Relaxed structures from a DFT study of an adatom of Cr on free-standing monolayer 2H-MoTe2

They can include metastable forms and reference structures, such as a clean host or a free molecule. Learned potentials proposed many of the starting structures, and made any amorphous part.

A slab (CrMo36Te72, charge -1, net moment 7 μB), relaxed in HSE06:
109
Lattice="21.0747 0 0 -10.5374 18.2512 0 0 0 20" pbc="T T F"
Te 0 2.018 7.336
Te 3.52 2.033 7.285
Te 7.026 2.03 7.282
Te 10.538 2.027 7.274
Te 14.05 2.029 7.283
Te 17.556 2.033 7.287
Te -1.758 5.066 7.291
Te 1.758 5.066 7.291
Te 5.27 5.071 7.282
Te 8.782 5.071 7.275
Te 12.294 5.071 7.276
Te 15.805 5.07 7.283
Te -3.512 8.113 7.278
Te 0 8.108 7.282
Te 3.512 8.113 7.278
Te 7.024 8.113 7.273
Te 10.537 8.112 7.275
Te 14.051 8.113 7.274
Te -5.267 11.153 7.278
Te -1.755 11.154 7.279
Te 1.756 11.154 7.279
Te 5.267 11.154 7.278
Te 8.782 11.154 7.283
Te 12.293 11.154 7.282
Te -7.029 14.196 7.291
Te -3.515 14.198 7.282
Te 0.001 14.195 7.279
Te 3.517 14.198 7.283
Te 7.029 14.197 7.292
Te 10.537 14.187 7.285
Te -8.79 17.243 7.337
Te -5.27 17.241 7.29
Te -1.754 17.237 7.278
Te 1.756 17.237 7.279
Te 5.272 17.241 7.292
Te 8.791 17.243 7.338
Mo 0.001 0.002 9.134
Mo 3.544 0.032 9.084
Mo 7.034 0 9.066
Mo 10.538 0.003 9.061
Mo 14.042 0 9.068
Mo 17.534 0.032 9.087
Mo 5.273 3.046 9.071
Mo 8.787 3.043 9.06
Mo 12.289 3.043 9.061
Mo 15.802 3.045 9.073
Mo 1.798 3.052 9.085
Mo 19.278 3.052 9.086
Mo -3.516 6.091 9.067
Mo 0 6.086 9.075
Mo 3.517 6.091 9.066
Mo 7.028 6.089 9.06
Mo 10.538 6.085 9.058
Mo 14.047 6.089 9.061
Mo -5.27 9.125 9.061
Mo -1.755 9.126 9.064
Mo 1.755 9.127 9.064
Mo 5.271 9.125 9.061
Mo 8.779 9.121 9.061
Mo 12.296 9.121 9.061
Mo -7.02 12.161 9.066
Mo -3.511 12.169 9.063
Mo 0 12.168 9.063
Mo 3.511 12.169 9.064
Mo 7.02 12.162 9.067
Mo 10.538 12.163 9.072
Mo -5.266 15.209 9.074
Mo -1.756 15.208 9.063
Mo 1.757 15.208 9.064
Mo 5.267 15.209 9.075
Mo 8.794 15.168 9.086
Mo 12.281 15.167 9.085
Te 7.036 2.031 10.848
Te 10.537 2.028 10.847
Te 14.039 2.031 10.85
Te 5.277 5.079 10.849
Te 8.784 5.072 10.843
Te 12.291 5.072 10.844
Te 15.798 5.079 10.85
Te -3.515 8.119 10.849
Te 3.515 8.118 10.848
Te 7.025 8.112 10.847
Te 10.537 8.11 10.844
Te 14.05 8.112 10.847
Te -5.264 11.149 10.848
Te 5.264 11.149 10.849
Te 8.778 11.143 10.849
Te 12.297 11.143 10.849
Te -1.755 11.154 10.847
Te 1.755 11.154 10.848
Te 0 14.194 10.847
Te -1.749 17.237 10.848
Te 1.75 17.237 10.849
Te 3.541 2.045 10.881
Te 17.535 2.045 10.883
Te 0.001 2.091 10.878
Te -1.766 5.09 10.859
Te 1.767 5.09 10.859
Te 0 8.118 10.852
Te -7.012 14.177 10.858
Te -3.507 14.193 10.852
Te 3.507 14.193 10.853
Te 7.014 14.177 10.86
Te 10.538 14.163 10.882
Te -8.725 17.206 10.876
Te -5.246 17.237 10.858
Te 5.247 17.237 10.86
Te 8.729 17.207 10.879
Cr 0.007 0 12.727

A slab (CrMo36Te72, charge -1, net moment 5 μB), relaxed in HSE06:
109
Lattice="21.0747 0 0 -10.5374 18.2512 0 0 0 20" pbc="T T F"
Te 0.011 2.11 7.317
Te 3.509 8.118 7.349
Te -6.971 14.164 7.305
Te -0.002 14.194 7.347
Te 6.967 14.153 7.309
Te 3.504 2.039 7.372
Te 7.017 2.029 7.372
Te 10.545 2.029 7.35
Te 14.076 2.022 7.372
Te 17.599 2.039 7.386
Te -1.754 5.09 7.379
Te 1.765 5.085 7.385
Te 5.273 5.075 7.354
Te 8.788 5.07 7.352
Te 12.302 5.069 7.355
Te 15.815 5.074 7.352
Te -3.506 8.121 7.352
Te 0.002 8.122 7.351
Te 7.025 8.11 7.355
Te 10.542 8.119 7.357
Te 14.056 8.112 7.352
Te -5.255 11.146 7.352
Te 5.253 11.14 7.354
Te -1.752 11.156 7.35
Te 1.748 11.152 7.351
Te 8.771 11.158 7.364
Te 12.302 11.164 7.369
Te -3.506 14.2 7.367
Te 3.5 14.189 7.366
Te 10.534 14.204 7.402
Te -5.277 17.24 7.364
Te -1.754 17.239 7.351
Te 1.754 17.236 7.352
Te 5.269 17.218 7.354
Te -8.82 17.239 7.476
Te 8.827 17.219 7.48
Mo 10.537 0.003 9.139
Mo 8.793 3.045 9.14
Mo 12.299 3.039 9.139
Mo -3.525 6.109 9.147
Mo 3.536 6.11 9.147
Mo 7.031 6.082 9.141
Mo 10.543 6.086 9.138
Mo 14.059 6.085 9.14
Mo -5.261 9.124 9.14
Mo -1.748 9.135 9.142
Mo 1.752 9.13 9.143
Mo 5.26 9.118 9.14
Mo 8.776 9.123 9.141
Mo 12.307 9.123 9.141
Mo -6.986 12.175 9.146
Mo -3.501 12.158 9.141
Mo -0.002 12.171 9.14
Mo 3.497 12.152 9.142
Mo 6.988 12.16 9.148
Mo -1.741 15.215 9.14
Mo 1.738 15.209 9.141
Mo -3.504 18.236 9.146
Mo 3.509 18.227 9.144
Mo 3.564 0.04 9.169
Mo 17.493 0.011 9.158
Mo 0.003 0.258 9.208
Mo -1.705 3.076 9.175
Mo 1.756 3.056 9.172
Mo 5.259 3.064 9.153
Mo 15.826 3.068 9.152
Mo 0 6.121 9.156
Mo 10.531 12.143 9.152
Mo -8.646 15.08 9.158
Mo 8.636 15.066 9.169
Mo -5.274 15.201 9.151
Mo 5.266 15.178 9.154
Te 7.031 2.03 10.919
Te 10.545 2.029 10.927
Te 14.063 2.022 10.917
Te 17.571 2.039 10.942
Te -1.767 5.121 10.938
Te 1.778 5.115 10.93
Te 5.281 5.085 10.938
Te 8.79 5.071 10.925
Te 12.3 5.069 10.922
Te 15.806 5.083 10.94
Te -3.509 8.129 10.933
Te 0.001 8.135 10.942
Te 3.512 8.126 10.936
Te 7.025 8.11 10.926
Te 10.542 8.115 10.922
Te 14.056 8.112 10.927
Te -5.251 11.142 10.931
Te 5.248 11.133 10.932
Te 8.767 11.147 10.929
Te -1.751 11.158 10.931
Te 1.746 11.154 10.931
Te 12.308 11.153 10.922
Te -3.497 14.195 10.92
Te -0.003 14.194 10.933
Te 3.489 14.185 10.925
Te 10.54 14.184 10.916
Te -8.762 17.204 10.871
Te -5.248 17.232 10.944
Te -1.746 17.238 10.931
Te 1.748 17.235 10.929
Te 5.245 17.217 10.949
Te 8.765 17.19 10.871
Te 3.528 2.049 10.961
Te -6.954 14.147 10.999
Te 6.945 14.133 11.004
Te 0.014 2.183 11.061
Cr 10.526 18.211 12.695

A slab (CrMo36Te72, charge +1, net moment 5 μB), relaxed in r2SCAN+rVV10:
109
Lattice="21.2375 0 0 -10.6187 18.3922 0 0 0 20" pbc="T T F"
Te 3.545 2.048 7.407
Te 7.08 2.048 7.393
Te 10.619 2.047 7.383
Te 14.158 2.048 7.393
Te 17.693 2.047 7.407
Te -1.775 5.104 7.402
Te 1.775 5.105 7.401
Te 5.313 5.108 7.393
Te 8.851 5.111 7.381
Te 12.387 5.111 7.381
Te 15.925 5.108 7.393
Te -3.542 8.175 7.383
Te 0 8.167 7.392
Te 3.542 8.175 7.383
Te 7.082 8.174 7.382
Te 10.619 8.173 7.381
Te 14.156 8.174 7.383
Te -5.311 11.239 7.383
Te -1.771 11.24 7.384
Te 1.771 11.24 7.383
Te 5.311 11.239 7.383
Te 8.852 11.238 7.393
Te 12.385 11.238 7.394
Te -7.087 14.304 7.402
Te -3.547 14.31 7.393
Te 0 14.307 7.384
Te 3.547 14.31 7.393
Te 7.087 14.304 7.403
Te 10.619 14.3 7.408
Te -5.311 17.379 7.402
Te -1.769 17.374 7.383
Te 1.769 17.373 7.383
Te 5.311 17.378 7.402
Te 0 2.035 7.465
Te -8.857 17.376 7.465
Te 8.857 17.376 7.465
Mo 3.568 0.023 9.219
Mo 7.09 0.003 9.188
Mo 10.619 0.003 9.179
Mo 14.148 0.003 9.188
Mo 17.67 0.021 9.22
Mo 1.803 3.081 9.219
Mo 5.314 3.069 9.198
Mo 8.853 3.071 9.181
Mo 12.385 3.071 9.181
Mo 15.924 3.068 9.199
Mo 19.435 3.08 9.219
Mo -3.546 6.14 9.188
Mo 0 6.123 9.195
Mo 3.546 6.14 9.187
Mo 7.085 6.133 9.181
Mo 10.619 6.132 9.178
Mo 14.153 6.133 9.181
Mo -1.774 9.196 9.18
Mo 1.773 9.196 9.18
Mo 5.312 9.196 9.179
Mo 8.851 9.191 9.181
Mo 12.387 9.191 9.181
Mo 15.926 9.196 9.179
Mo -7.075 12.252 9.188
Mo -3.542 12.259 9.18
Mo 0 12.262 9.178
Mo 3.542 12.259 9.18
Mo 7.075 12.252 9.188
Mo 10.618 12.257 9.199
Mo -5.317 15.332 9.195
Mo -1.769 15.331 9.18
Mo 1.769 15.331 9.181
Mo 5.316 15.332 9.196
Mo 8.853 15.293 9.22
Mo 12.384 15.292 9.22
Mo -0.001 0 9.273
Te 7.096 2.049 10.983
Te 10.619 2.046 10.976
Te 14.141 2.049 10.984
Te 0 2.142 11.009
Te 3.569 2.062 11.015
Te 17.669 2.061 11.015
Te -1.788 5.144 10.996
Te 1.788 5.144 10.996
Te 5.322 5.123 10.983
Te 8.854 5.113 10.977
Te 12.384 5.112 10.977
Te 15.916 5.123 10.983
Te -3.544 8.185 10.98
Te 0 8.182 10.977
Te 3.544 8.185 10.979
Te 7.081 8.174 10.976
Te 10.619 8.169 10.977
Te 14.157 8.174 10.976
Te -5.303 11.231 10.98
Te -1.769 11.241 10.974
Te 1.768 11.241 10.974
Te 5.303 11.231 10.98
Te 8.844 11.223 10.984
Te 12.393 11.223 10.984
Te -7.059 14.273 10.997
Te -3.534 14.302 10.977
Te 0 14.304 10.975
Te 3.533 14.302 10.977
Te 7.059 14.273 10.997
Te 10.619 14.272 11.015
Te -8.764 17.323 11.009
Te 8.764 17.322 11.01
Te -5.271 17.37 10.997
Te -1.759 17.371 10.98
Te 1.759 17.37 10.98
Te 5.271 17.37 10.997
Cr 0.002 0.001 12.619

A slab (CrMo36Te72, charge +1, net moment 5 μB), relaxed in rev-vdW-DF2:
109
Lattice="21.2289 0 0 -10.6145 18.3848 0 0 0 20" pbc="T T F"
Te 3.542 2.045 7.418
Te 7.075 2.047 7.4
Te 10.615 2.046 7.387
Te 14.155 2.047 7.4
Te 17.688 2.045 7.418
Te -1.773 5.1 7.411
Te 1.774 5.1 7.411
Te 5.31 5.104 7.4
Te 8.847 5.108 7.385
Te 12.383 5.108 7.385
Te 15.92 5.104 7.4
Te -3.54 8.17 7.387
Te 0 8.161 7.399
Te 3.541 8.17 7.387
Te 7.08 8.17 7.386
Te 10.615 8.17 7.385
Te 14.15 8.17 7.387
Te -5.31 11.234 7.388
Te -1.771 11.235 7.387
Te 1.771 11.235 7.387
Te 5.311 11.234 7.387
Te 8.85 11.235 7.4
Te 12.38 11.235 7.401
Te -7.085 14.299 7.412
Te -3.547 14.305 7.399
Te 0 14.302 7.387
Te 3.548 14.305 7.399
Te 7.085 14.299 7.412
Te 10.615 14.296 7.419
Te -5.31 17.371 7.412
Te -1.769 17.367 7.387
Te 1.77 17.367 7.388
Te 5.312 17.371 7.412
Te 0.001 2.031 7.486
Te -8.855 17.369 7.487
Te 8.856 17.369 7.486
Mo 3.571 0.024 9.249
Mo 7.089 0.002 9.21
Mo 10.615 0.003 9.198
Mo 14.142 0.002 9.21
Mo 17.66 0.023 9.249
Mo 1.806 3.081 9.248
Mo 5.312 3.067 9.223
Mo 8.85 3.069 9.201
Mo 12.38 3.069 9.201
Mo 15.919 3.066 9.223
Mo 19.424 3.081 9.249
Mo -3.545 6.138 9.21
Mo 0.001 6.12 9.22
Mo 3.546 6.138 9.21
Mo 7.083 6.13 9.201
Mo 10.615 6.128 9.197
Mo 14.147 6.129 9.201
Mo -1.773 9.192 9.2
Mo 1.774 9.192 9.2
Mo 5.31 9.191 9.198
Mo 8.848 9.187 9.201
Mo 12.382 9.187 9.201
Mo 15.92 9.191 9.198
Mo -7.072 12.246 9.211
Mo 7.073 12.245 9.21
Mo -3.541 12.253 9.2
Mo 0 12.257 9.196
Mo 3.542 12.253 9.2
Mo 10.615 12.253 9.224
Mo -5.315 15.325 9.22
Mo -1.767 15.326 9.2
Mo 1.768 15.325 9.2
Mo 5.315 15.325 9.22
Mo 8.851 15.282 9.249
Mo 12.38 15.281 9.249
Mo 0 0 9.313
Te 7.096 2.048 11.021
Te 10.615 2.045 11.011
Te 14.134 2.048 11.021
Te -1.789 5.147 11.038
Te 1.79 5.147 11.038
Te 5.321 5.122 11.02
Te 8.851 5.11 11.012
Te 12.379 5.11 11.012
Te 15.909 5.121 11.021
Te -3.543 8.183 11.016
Te 0.001 8.181 11.013
Te 3.544 8.183 11.016
Te 7.078 8.17 11.011
Te 10.615 8.165 11.012
Te 14.152 8.17 11.011
Te -5.299 11.225 11.016
Te -1.767 11.236 11.009
Te 1.768 11.236 11.009
Te 5.3 11.224 11.016
Te 8.84 11.216 11.021
Te 12.389 11.217 11.021
Te -7.052 14.262 11.039
Te -3.53 14.295 11.013
Te 0 14.298 11.009
Te 3.53 14.295 11.014
Te 7.053 14.262 11.039
Te -5.262 17.362 11.038
Te -1.756 17.363 11.016
Te 1.757 17.363 11.016
Te 5.263 17.362 11.039
Te 3.57 2.062 11.06
Te 17.66 2.061 11.06
Te 0.001 2.153 11.055
Te 10.615 14.263 11.061
Te -8.75 17.309 11.055
Te 8.751 17.309 11.056
Cr 0.001 0.001 12.615

A slab (CrMo36Te72, net moment 6 μB), relaxed in rev-vdW-DF2:
109
Lattice="21.2289 0 0 -10.6145 18.3848 0 0 0 20" pbc="T T F"
Te 0.001 2.027 7.349
Te 3.542 2.044 7.302
Te 7.077 2.043 7.293
Te 10.616 2.042 7.286
Te 14.155 2.042 7.295
Te 17.69 2.044 7.303
Te -1.771 5.099 7.304
Te 1.77 5.098 7.304
Te 5.308 5.105 7.293
Te 8.846 5.107 7.285
Te 12.384 5.107 7.285
Te 15.921 5.105 7.294
Te -3.538 8.17 7.289
Te 0 8.164 7.296
Te 3.538 8.17 7.289
Te 7.076 8.172 7.286
Te 10.614 8.172 7.284
Te 14.152 8.172 7.287
Te -5.306 11.235 7.288
Te -1.769 11.234 7.291
Te 1.769 11.234 7.29
Te 5.307 11.237 7.288
Te 8.846 11.238 7.293
Te 12.383 11.237 7.294
Te -7.081 14.303 7.304
Te -3.542 14.302 7.296
Te 0 14.299 7.29
Te 3.543 14.302 7.296
Te 7.085 14.304 7.305
Te 10.616 14.297 7.301
Te -8.857 17.371 7.349
Te -5.312 17.368 7.303
Te -1.768 17.363 7.289
Te 1.77 17.362 7.288
Te 5.315 17.367 7.305
Te 8.861 17.372 7.349
Mo 3.56 0.022 9.125
Mo 7.085 0 9.104
Mo 10.616 0 9.098
Mo 17.673 0.021 9.125
Mo 1.799 3.069 9.125
Mo 5.313 3.066 9.108
Mo 8.85 3.066 9.097
Mo 12.382 3.066 9.097
Mo 15.92 3.066 9.109
Mo 19.432 3.07 9.125
Mo -3.543 6.135 9.104
Mo 0 6.124 9.112
Mo 3.542 6.133 9.104
Mo 7.08 6.13 9.097
Mo 10.615 6.13 9.094
Mo 14.149 6.13 9.097
Mo -5.307 9.192 9.098
Mo -1.77 9.191 9.101
Mo 1.77 9.192 9.101
Mo 5.308 9.193 9.097
Mo 8.846 9.19 9.097
Mo 12.382 9.19 9.097
Mo -7.071 12.25 9.104
Mo -3.538 12.255 9.101
Mo 0.001 12.256 9.1
Mo 3.538 12.255 9.101
Mo 7.072 12.251 9.104
Mo 10.614 12.254 9.109
Mo -5.308 15.323 9.112
Mo -1.768 15.322 9.101
Mo 1.768 15.321 9.101
Mo 5.309 15.322 9.113
Mo 8.858 15.294 9.125
Mo 12.376 15.292 9.124
Mo 3.531 18.383 9.104
Mo 0 0 9.176
Te 7.088 2.046 10.912
Te 10.616 2.043 10.908
Te 14.144 2.045 10.912
Te 3.564 2.056 10.944
Te 17.669 2.056 10.944
Te -1.781 5.126 10.924
Te 1.78 5.126 10.924
Te 5.316 5.114 10.912
Te 8.849 5.109 10.906
Te 12.381 5.109 10.907
Te 15.913 5.114 10.912
Te -3.541 8.176 10.912
Te 0 8.175 10.914
Te 3.542 8.176 10.911
Te 7.078 8.171 10.907
Te 10.614 8.169 10.907
Te 14.151 8.171 10.907
Te -5.303 11.23 10.912
Te -1.767 11.234 10.91
Te 1.769 11.235 10.91
Te 5.303 11.231 10.912
Te 8.843 11.226 10.912
Te 12.386 11.226 10.911
Te -7.063 14.28 10.923
Te -3.533 14.296 10.914
Te 0 14.298 10.91
Te 3.533 14.296 10.914
Te 7.067 14.28 10.923
Te 10.617 14.272 10.945
Te -5.283 17.364 10.924
Te -1.762 17.363 10.912
Te 1.763 17.362 10.913
Te 5.286 17.363 10.924
Te 0.001 2.108 10.956
Te -8.786 17.33 10.955
Te 8.791 17.33 10.958
Cr 0.002 0.002 12.716

A slab (CrMo36Te72, charge -1, net moment 3 μB), relaxed in rev-vdW-DF2:
109
Lattice="21.2289 0 0 -10.6145 18.3848 0 0 0 20" pbc="T T F"
Te 10.614 2.045 7.449
Te 7.077 8.173 7.448
Te 14.152 8.173 7.448
Te 7.073 2.047 7.472
Te 14.156 2.047 7.472
Te 3.547 2.052 7.471
Te 17.682 2.052 7.471
Te -1.769 5.102 7.49
Te 1.769 5.102 7.49
Te 5.309 5.105 7.473
Te 8.845 5.108 7.457
Te 12.384 5.108 7.457
Te 15.92 5.105 7.472
Te -3.538 8.174 7.459
Te 0 8.17 7.457
Te 3.538 8.174 7.459
Te 10.614 8.173 7.457
Te -5.306 11.236 7.46
Te -1.77 11.236 7.46
Te 1.77 11.236 7.46
Te 5.306 11.236 7.46
Te 8.849 11.237 7.473
Te 12.38 11.237 7.473
Te -7.08 14.302 7.489
Te -3.54 14.301 7.459
Te 0 14.301 7.459
Te 3.54 14.302 7.459
Te 7.08 14.303 7.489
Te 10.615 14.288 7.472
Te -5.313 17.367 7.49
Te -1.768 17.363 7.461
Te 1.768 17.363 7.461
Te 5.312 17.367 7.49
Te 0 2.023 7.591
Te -8.862 17.373 7.595
Te 8.861 17.374 7.595
Mo 7.092 0.002 9.276
Mo 10.614 0.011 9.263
Mo 14.137 0.002 9.275
Mo 3.595 0.067 9.319
Mo 17.633 0.067 9.319
Mo 1.846 3.081 9.32
Mo 5.303 3.064 9.29
Mo 8.857 3.064 9.266
Mo 12.372 3.064 9.266
Mo 15.926 3.064 9.289
Mo 19.383 3.081 9.319
Mo -3.547 6.145 9.275
Mo 3.547 6.145 9.275
Mo 7.082 6.142 9.265
Mo 10.614 6.13 9.261
Mo 14.147 6.142 9.265
Mo 0 6.153 9.289
Mo -1.761 9.192 9.267
Mo 1.762 9.191 9.267
Mo 5.315 9.188 9.263
Mo 8.838 9.183 9.266
Mo 12.391 9.183 9.266
Mo 15.914 9.188 9.263
Mo -7.068 12.243 9.276
Mo 7.067 12.243 9.276
Mo -3.535 12.265 9.267
Mo 0 12.258 9.264
Mo 3.535 12.265 9.267
Mo 10.615 12.262 9.29
Mo 8.87 15.239 9.32
Mo 12.36 15.238 9.32
Mo -5.288 15.309 9.29
Mo -1.773 15.314 9.268
Mo 1.773 15.314 9.267
Mo 5.288 15.31 9.29
Mo 0 0.005 9.431
Te 7.096 2.048 11.08
Te 10.614 2.044 11.079
Te 14.133 2.048 11.079
Te 3.581 2.072 11.149
Te 17.648 2.071 11.149
Te -0.001 2.196 11.128
Te 5.321 5.124 11.079
Te 8.849 5.111 11.069
Te 12.38 5.111 11.069
Te 15.908 5.125 11.079
Te -1.788 5.156 11.097
Te 1.789 5.156 11.097
Te -3.542 8.187 11.076
Te 0 8.193 11.09
Te 3.542 8.187 11.076
Te 7.076 8.173 11.079
Te 10.614 8.168 11.07
Te 14.153 8.173 11.079
Te -5.296 11.225 11.075
Te -1.767 11.237 11.071
Te 1.767 11.237 11.071
Te 5.296 11.224 11.076
Te 8.839 11.217 11.079
Te 12.39 11.216 11.08
Te 10.615 14.249 11.15
Te -7.044 14.257 11.1
Te -3.52 14.29 11.09
Te 0 14.297 11.072
Te 3.52 14.29 11.09
Te 7.044 14.257 11.099
Te -8.711 17.287 11.12
Te 8.712 17.288 11.12
Te -5.256 17.358 11.097
Te -1.755 17.361 11.075
Te 1.754 17.361 11.075
Te 5.256 17.358 11.098
Cr 10.614 18.377 12.552
